Relaxed surfaces of La8Sc8SbAsBr2Se20 (P1)

Miller indices refer to the conventional cell with roughly a = 10.3 Å, b = 10.1 Å, c = 10.2 Å, alpha = 90.0°, beta = 96.1°, gamma = 90.0°. A slab's termination, or an adsorbate's site, needn't be the most stable one. Unless it was free, the lattice is the bulk crystal's, which may come from another functional.

A (001) slab (1 As, 2 Br, 8 La, 1 Sb, 8 Sc and 20 Se atoms), relaxed in r2SCAN with the first 14 atoms held:
40
Lattice="10.0624 0 0 -0.0384 10.2893 0 0 0 25.9798" pbc="T T F"
Se 9.363 8.46 11.035
Se 2.449 0.326 11.121
Se 5.528 8.413 11.175
La 2.348 3.08 12.322
La 2.541 7.934 12.552
As 9.381 1.765 12.916
Se 5.564 1.586 12.967
Se 4.347 5.348 13.045
Se 0.513 5.416 13.003
La 7.527 9.398 13.385
La 7.391 3.926 13.589
Sb 0.547 8.972 14.742
Se 7.451 6.686 14.764
Se 4.385 8.884 14.857
Se 9.28 6.086 7.828
Se 5.585 6.032 7.851
La 7.468 3.81 8.589
La 7.413 8.042 8.892
Se 7.419 0.801 9.154
Se 0.384 3.205 9.713
Se 4.479 3.157 9.813
Se 2.442 6.574 9.955
Sc 4.83 5.735 10.296
Sc 0.027 5.803 10.263
Sc 5.031 0.757 10.597
Sc 9.859 0.824 10.584
Se 7.46 5.344 11.019
Se 2.504 1.847 15.055
Sc 0.013 6.327 15.301
Sc 9.925 1.328 15.413
Sc 4.876 6.249 15.355
Sc 5.167 1.231 15.641
Se 7.565 0.543 16.055
Se 5.492 3.869 16.278
Br 9.523 3.932 16.471
Se 2.49 6.229 16.842
La 2.515 9.249 17.058
La 2.772 3.28 17.457
Se 4.383 0.934 18.167
Br 0.641 1.065 18.227

A (10-1) slab (2 As, 4 Br, 16 La, 2 Sb, 16 Sc and 40 Se atoms), relaxed in r2SCAN with the first 32 atoms held:
80
Lattice="10.0624 0 0 -0.047 13.7441 0 0 0 30.016" pbc="T T F"
La 2.5 3.708 12.239
La 2.301 10.551 12.327
Se 7.483 6.051 12.926
Se 7.418 13.011 12.929
Sc 9.984 7.091 13.027
Sc 4.932 0.024 13.128
Sc 9.994 0.102 13.114
Sc 4.963 6.877 13.096
Se 2.442 0.91 13.293
Se 2.447 7.786 13.491
La 7.344 10.177 13.804
La 7.364 3.169 13.851
Se 4.363 4.655 14.506
Se 4.3 11.534 14.495
Se 0.466 11.61 14.518
Br 0.563 4.756 14.556
Se 5.528 1.231 15.518
Se 9.363 1.367 15.46
Se 5.535 8.098 15.517
Br 9.294 8.095 15.538
La 2.494 13.632 16.084
La 2.626 6.606 16.238
Se 7.438 4.41 16.591
Se 7.404 11.153 16.64
Sc 4.96 3.44 16.94
Sc 4.889 10.341 16.88
Sc 9.95 10.455 16.911
Se 2.41 2.746 17.117
Sc 9.871 3.459 17.113
Se 2.378 9.439 17.135
La 7.527 0.249 17.73
La 7.353 7.158 17.8
Br 9.64 1.044 7.952
Se 5.257 1.06 8.097
Se 5.271 8.062 8.078
Se 9.718 8.141 8.061
Se 7.427 4.227 8.697
Se 7.423 11.297 8.661
La 2.453 7.412 8.864
La 2.618 0.007 8.993
Se 2.452 10.351 9.062
Se 2.399 2.904 9.269
Sc 5.083 3.319 9.391
Sc 9.767 3.367 9.424
Sc 5.172 10.229 9.395
Sc 9.728 10.304 9.442
La 7.36 0.138 10.043
La 7.546 6.994 9.97
Sb 0.495 5.704 10.672
Se 4.375 5.656 10.716
Se 0.421 12.622 10.796
Se 4.452 12.493 10.863
Se 5.48 2.242 11.711
Se 9.295 2.251 11.697
Se 5.457 9.091 11.707
As 9.373 9.218 11.743
Se 0.521 5.756 18.271
Se 4.386 12.556 18.298
Se 4.451 5.657 18.358
Sb 0.462 12.649 18.425
Se 5.495 2.195 19.201
Se 5.39 9.07 19.211
Se 9.374 9.064 19.206
As 9.437 2.26 19.31
La 2.488 10.412 19.996
La 2.329 3.547 20.083
Sc 0.068 6.781 20.611
La 7.366 10.834 20.621
Sc 4.686 13.717 20.631
Sc 4.728 6.717 20.709
Sc 0.063 0.204 20.782
Se 7.417 6.589 20.809
La 7.456 3.645 21.088
Se 7.368 13.714 21.077
Se 2.392 7.758 21.319
Se 2.466 0.922 21.494
Se 4.669 11.43 21.831
Se 4.618 4.504 21.93
Se 0.154 4.601 21.943
Br 0.075 11.44 22.072

A (100) slab (1 As, 2 Br, 8 La, 1 Sb, 8 Sc and 20 Se atoms), relaxed in r2SCAN with the first 14 atoms held:
40
Lattice="10.0624 0 0 0.0086 10.2622 0 0 0 26.0206" pbc="T T F"
Br 0.64 1.545 11.098
Se 4.439 1.576 11.207
Se 7.569 9.729 11.222
La 7.604 6.917 12.334
La 7.441 2.08 12.75
Sb 0.624 8.222 12.9
Se 9.44 4.481 13.018
Se 4.461 8.327 13
Se 5.604 4.615 13.08
La 2.577 0.52 13.426
La 2.617 5.934 13.702
Se 2.519 3.173 14.804
Se 5.562 1.072 14.903
Se 9.409 1.051 14.879
Se 0.677 3.856 7.836
Se 4.433 4.021 7.862
La 2.435 6.233 8.639
La 2.639 2.054 8.862
Se 2.582 9.258 9.127
As 9.565 6.79 9.708
Se 5.521 6.846 9.84
Se 7.519 3.284 10.069
Sc 9.872 4.317 10.237
Sc 5.165 4.277 10.329
Sc 0.057 9.131 10.355
Sc 4.987 9.237 10.637
Se 2.5 4.6 11.025
Se 7.537 8.277 15.063
Sc 5.091 3.696 15.407
Sc 9.969 3.663 15.355
Sc 0.168 8.597 15.588
Sc 4.865 8.654 15.73
Se 2.508 9.542 16.136
Se 0.367 6.036 16.346
Se 4.56 6.065 16.326
Se 7.496 3.658 16.812
La 7.501 0.647 17.024
La 7.489 6.618 17.353
Se 5.768 8.931 18.202
Br 9.491 9.003 18.286

A (01-1) slab (2 As, 4 Br, 16 La, 2 Sb, 16 Sc and 40 Se atoms), relaxed in r2SCAN with the first 31 atoms held:
80
Lattice="10.2894 0 0 1.0451 14.3403 0 0 0 29.2511" pbc="T T F"
Se 2.909 3.618 11.969
La 2.889 6.742 12.244
La 7.574 6.96 12.473
Sc 0.282 3.572 12.651
Se 8.633 9.826 12.741
Sc 0.957 10.743 12.83
Sc 6.116 10.808 12.817
Sc 5.501 3.631 12.855
Se 3.55 11.666 12.902
La 3.448 0.264 13.207
La 8.301 0.576 13.218
Se 8.121 3.738 13.798
Se 0.766 1.367 14.127
Se 7.085 12.992 14.139
Se 5.122 5.933 14.2
Se 1.645 8.618 14.27
Se 4.835 2.208 14.981
Br 1.314 4.949 15.064
Se 5.76 9.583 15.144
Se 10.852 12.202 15.05
Br 8.633 7.173 15.405
La 8.519 10.469 15.92
La 3.048 10.504 16.174
Se 4.025 13.485 16.302
Sc 0.442 0.026 16.388
Sc 5.56 0.071 16.366
Se 8.157 0.87 16.477
Sc 6.036 7.297 16.463
Sc 0.883 7.361 16.547
La 9.124 3.669 16.713
La 3.745 4.145 16.981
Se 4.8 9.397 7.714
Se 10.03 4.647 7.939
Br 0.922 11.837 7.945
Br 7.723 0.25 8.003
Se 4.883 2.518 7.998
La 2.169 3.231 9.144
La 7.62 3.244 9.104
Se 2.916 6.249 9.178
Sc 5.386 7.502 9.173
Se 8.145 7.821 9.247
Sc 5.16 0.297 9.291
Sc 10.592 6.769 9.298
Sc 11.059 14.157 9.451
Sb 3.52 14.318 9.739
La 8.991 10.58 9.784
La 3.673 11.033 9.763
Se 6.506 12.085 10.356
Se 1.325 9.221 10.554
As 9.8 2.081 10.682
Se 6.078 5.174 10.665
Se 10.254 12.759 11.4
Se 6.004 1.418 11.467
Se 5.115 8.68 11.466
Se 10.287 6.007 11.737
Sb 3.485 7.387 17.326
Se 6.577 4.929 17.48
Se 1.438 2.208 17.671
As 10.691 9.561 17.73
Se 7.382 12.383 17.777
Se 10.466 5.672 18.505
Se 6.929 8.781 18.509
Se 5.2 1.632 18.57
Se 1.136 13.183 18.81
Se 3.97 10.852 19.432
La 3.99 14.15 19.534
La 8.72 14.325 19.601
Se 8.614 2.835 19.873
Sc 6.271 4.107 19.913
Sc 1.27 10.677 19.899
Sc 6.655 11.139 19.886
Sc 1.074 3.366 19.967
Se 3.619 4.652 19.996
La 9.256 7.884 20.143
La 4.344 7.661 20.264
Se 9.073 10.832 20.92
Se 6.857 6.231 21.231
Se 6.376 13.335 21.182
Se 1.683 8.456 21.273
Se 1.728 1.528 21.456
